Relaxed structures from a DFT study of a regular Si-N bond near the interface of nitrided SiO2 on the polar faces of 4H-SiC

They can include metastable forms and reference structures, such as a clean host or a free molecule. Learned potentials proposed many of the starting structures, and made any amorphous part.

A reaction's end (C83H5N13O62Si122), relaxed in HSE06:
285
Lattice="11.0972 0 0 -0.4268 11.089 0 -0.4669 -0.38 26.8402" pbc="T T T"
C 7.97 0.689 0.549
C 2.018 2.059 0.717
C 3.272 7.294 0.733
C 0.187 7.946 0.72
C 10.113 2.93 0.805
C 6.328 6.511 0.779
N 4.992 1.368 0.936
C 1.198 5.056 0.871
N 8.362 8.78 0.907
N 5.392 9.557 0.885
N 10.53 10.963 0.908
N 7.082 3.6 0.982
N 4.182 4.278 0.989
N 9.237 5.821 1.028
N 2.436 10.24 0.958
Si 9.714 1.125 1.312
Si 5.016 7.848 1.308
Si 10.031 9.284 1.318
Si 7.089 9.998 1.267
Si 1.564 0.318 1.362
Si 6.668 1.893 1.357
Si 3.748 2.582 1.372
Si 0.75 3.326 1.427
Si 8.762 4.129 1.44
Si 2.932 5.509 1.437
Si 8.037 7.072 1.424
Si 1.976 8.547 1.365
Si 4.126 10.749 1.374
Si 5.83 4.769 1.45
Si -0.173 6.245 1.488
C 1.566 0.37 3.249
C 9.67 1.122 3.212
C 6.699 1.845 3.243
C 4.983 7.764 3.211
C 1.978 8.491 3.248
C 10.113 9.232 3.221
C 7.117 10.019 3.189
C 3.702 2.58 3.262
C 0.734 3.324 3.29
C 8.82 4.077 3.302
C 5.845 4.816 3.31
C 2.87 5.554 3.3
C -0.131 6.276 3.331
C 7.969 7.049 3.29
C 4.131 10.722 3.255
Si 8.824 10.477 3.846
Si 6.266 0.129 3.878
Si 3.275 0.858 3.889
Si 0.287 1.594 3.877
Si 8.395 2.34 3.885
Si 5.417 3.077 3.897
Si 2.443 3.817 3.909
Si 10.537 4.548 3.921
Si 7.547 5.318 3.921
Si 4.573 6.052 3.906
Si 1.581 6.776 3.912
Si 9.679 7.53 3.909
Si 6.688 8.289 3.864
Si 3.699 8.996 3.869
Si 0.709 9.732 3.877
C 8.825 10.466 5.746
C 6.268 0.123 5.774
C 3.281 0.857 5.778
C 0.29 1.591 5.764
C 8.403 2.334 5.773
C 5.425 3.078 5.781
C 2.44 3.817 5.787
C 10.54 4.552 5.793
C 7.55 5.311 5.795
C 4.574 6.049 5.786
C 1.581 6.776 5.793
C 9.679 7.524 5.787
C 6.686 8.271 5.764
C 3.704 8.99 5.768
C 0.716 9.723 5.767
Si 1.571 0.356 6.381
Si 9.681 1.093 6.379
Si 6.699 1.843 6.404
Si 3.721 2.583 6.396
Si 0.728 3.316 6.39
Si 8.824 4.066 6.388
Si 5.846 4.809 6.407
Si 2.871 5.546 6.398
Si -0.137 6.288 6.392
Si 7.968 7.038 6.404
Si 4.989 7.77 6.405
Si 2 8.5 6.407
Si 10.106 9.245 6.398
Si 7.12 9.985 6.397
Si 4.135 10.715 6.399
C 1.577 0.348 8.255
C 9.683 1.083 8.254
C 6.701 1.842 8.291
C 3.731 2.582 8.27
C 0.732 3.314 8.265
C 8.819 4.066 8.254
C 5.846 4.804 8.29
C 2.877 5.541 8.271
C -0.142 6.291 8.261
C 7.97 7.031 8.29
C 4.99 7.761 8.292
C 2.002 8.497 8.297
C 10.109 9.245 8.286
C 7.12 9.977 8.289
C 4.138 10.71 8.29
Si 10.088 2.816 8.835
Si -0.12 -0.124 8.914
Si 7.982 0.61 8.917
Si 4.994 1.345 8.922
Si 2.034 2.057 8.862
Si 7.125 3.572 8.913
Si 4.147 4.303 8.919
Si 1.159 5.075 8.85
Si 9.252 5.785 8.892
Si 6.266 6.528 8.927
Si 3.286 7.261 8.923
Si 0.284 8.008 8.916
Si 8.405 8.753 8.922
Si 5.415 9.477 8.931
Si 2.429 10.226 8.921
C 2.05 2.042 10.719
C 10.084 2.809 10.678
C 1.162 5.083 10.701
C -0.109 -0.12 10.818
C 7.987 0.61 10.812
C 4.993 1.34 10.818
C 7.134 3.571 10.805
C 4.159 4.298 10.819
C 9.247 5.775 10.775
C 6.269 6.524 10.824
C 3.281 7.25 10.819
C 0.276 8.002 10.813
C 8.409 8.756 10.816
C 5.41 9.462 10.832
C 2.428 10.226 10.819
Si 0.732 3.31 11.096
Si 9.709 1.121 11.41
Si 6.698 1.848 11.421
Si 3.707 2.576 11.438
Si 8.864 4.038 11.39
Si 2.855 5.508 11.418
Si -0.15 6.251 11.397
Si 7.985 7.021 11.415
Si 1.993 8.499 11.406
Si 7.116 9.977 11.439
Si 1.59 0.373 11.482
Si 5.871 4.798 11.462
Si 4.978 7.731 11.474
Si 10.116 9.257 11.451
Si 4.137 10.702 11.451
C 0.742 3.293 12.816
C 9.731 1.144 13.305
C 6.684 1.857 13.29
C 8.914 4.015 13.292
C 2.842 5.469 13.327
C -0.171 6.223 13.294
C 7.997 7.028 13.287
C 1.986 8.502 13.261
C 7.107 9.983 13.326
C 3.692 2.591 13.35
C 5.924 4.806 13.392
C 4.961 7.696 13.403
C 10.11 9.283 13.365
C 4.133 10.681 13.352
C 1.592 0.383 13.484
Si 2.21 3.721 13.83
Si -0.365 4.364 13.817
Si 1.545 6.746 13.781
Si 6.253 0.137 13.938
Si 0.363 1.818 13.859
Si 8.414 2.333 13.884
Si 7.71 5.295 13.911
Si 9.682 7.549 13.923
Si 3.669 8.947 13.937
Si 8.804 10.532 13.924
Si 3.334 0.868 13.994
Si 5.427 3.1 13.974
Si 4.547 5.931 14.009
Si 6.699 8.234 13.952
Si 0.728 9.681 14.036
C 0.734 3.298 15.127
H 1.445 6.702 15.206
H 6.719 8.222 15.433
O 8.396 2.184 15.522
O 8.16 5.35 15.502
O 3.645 0.958 15.618
O 3.478 8.866 15.57
O 8.544 10.731 15.554
N 6.302 0.402 15.682
N 5.384 3.083 15.741
O 4.494 5.623 15.666
N 9.557 7.7 15.651
N 0.755 9.252 15.753
Si 7.928 0.758 16.167
H 0.711 3.292 16.213
Si 5.056 1.451 16.294
Si 9.186 6.21 16.416
Si 2.195 8.59 16.527
H 2.956 6.358 16.629
Si 5.041 4.471 16.719
O -0.461 5.467 16.71
Si -0.602 8.712 16.692
N 2.196 6.909 17
Si 0.722 6.268 17.549
O 6.164 5.204 17.644
O 7.935 0.918 17.742
O 8.417 6.551 17.767
O -0.018 7.689 17.819
O 9.795 9.714 17.768
O 4.897 1.517 17.912
O 3.966 3.933 17.851
O 2.314 9.393 17.909
Si 7.005 6.304 18.486
O 6.216 7.715 18.602
O 0.601 0.47 18.761
Si 4.062 2.609 18.805
O 0.969 5.538 18.963
O 2.605 2.022 19.164
Si 10.148 10.459 19.162
Si 7.744 0.437 19.262
O 6.202 10.338 19.317
Si 2.525 9.055 19.471
Si 5.668 8.829 19.643
O 9.191 -0.07 19.723
O 4.071 8.685 19.701
Si 1.826 0.77 19.783
O 7.463 5.793 19.943
O 7.487 1.771 20.136
O 1.537 7.888 20.063
O 2.32 10.547 20.087
O 4.758 2.884 20.228
Si 0.654 6.499 20.236
O 10.108 6.426 20.343
O -0.344 9.78 20.548
Si 8.807 5.565 20.826
O 8.994 3.936 20.899
O 6.189 8.433 21.115
O 1.153 0.992 21.257
Si 7.994 2.731 21.353
O 1.19 5.787 21.559
Si 5.192 2.683 21.77
Si 0.148 10.664 21.848
O 6.633 3.402 21.948
O 7.538 10.444 22.082
O 5.454 1.135 22.178
O 8.496 6.1 22.3
O 8.717 1.818 22.486
Si 6.562 9.22 22.458
O 10.447 -0.13 22.828
O 4.031 3.206 22.761
O 1.251 9.942 22.795
Si 8.922 0.289 22.982
Si 1.281 5.827 23.146
O 5.273 9.838 23.205
O 7.301 8.202 23.429
Si 5.26 0.264 23.524
Si 7.675 6.649 23.54
O 1.835 4.4 23.612
O 2.329 6.972 23.555
O 6.338 5.756 23.707
O 3.695 0.269 23.828
O -0.129 6.137 23.838
Si 3.199 3.687 24.057
Si 2.022 10.403 24.144
O 8.527 -0.031 24.534
O 6.094 0.86 24.8
O 4.173 4.716 24.834
O 4.579 7.365 24.794
Si 5.263 5.897 24.884
O 8.582 6.596 24.858
Si 2.989 7.598 24.868
O 2.585 9.136 24.951
O 1.489 0.169 25.113
O 2.665 2.54 25.067
O -0.047 2.214 25.22
Si 10.052 6.063 25.162
O 8.267 2.324 25.348
Si 7.565 0.841 25.512
O 9.886 4.477 25.491
Si 1.424 1.682 25.68
Si 9.71 2.907 25.83
O 6.113 5.865 26.245
O 2.493 6.775 26.175
O -0.334 7.14 26.177
H 0.766 4.689 26.621
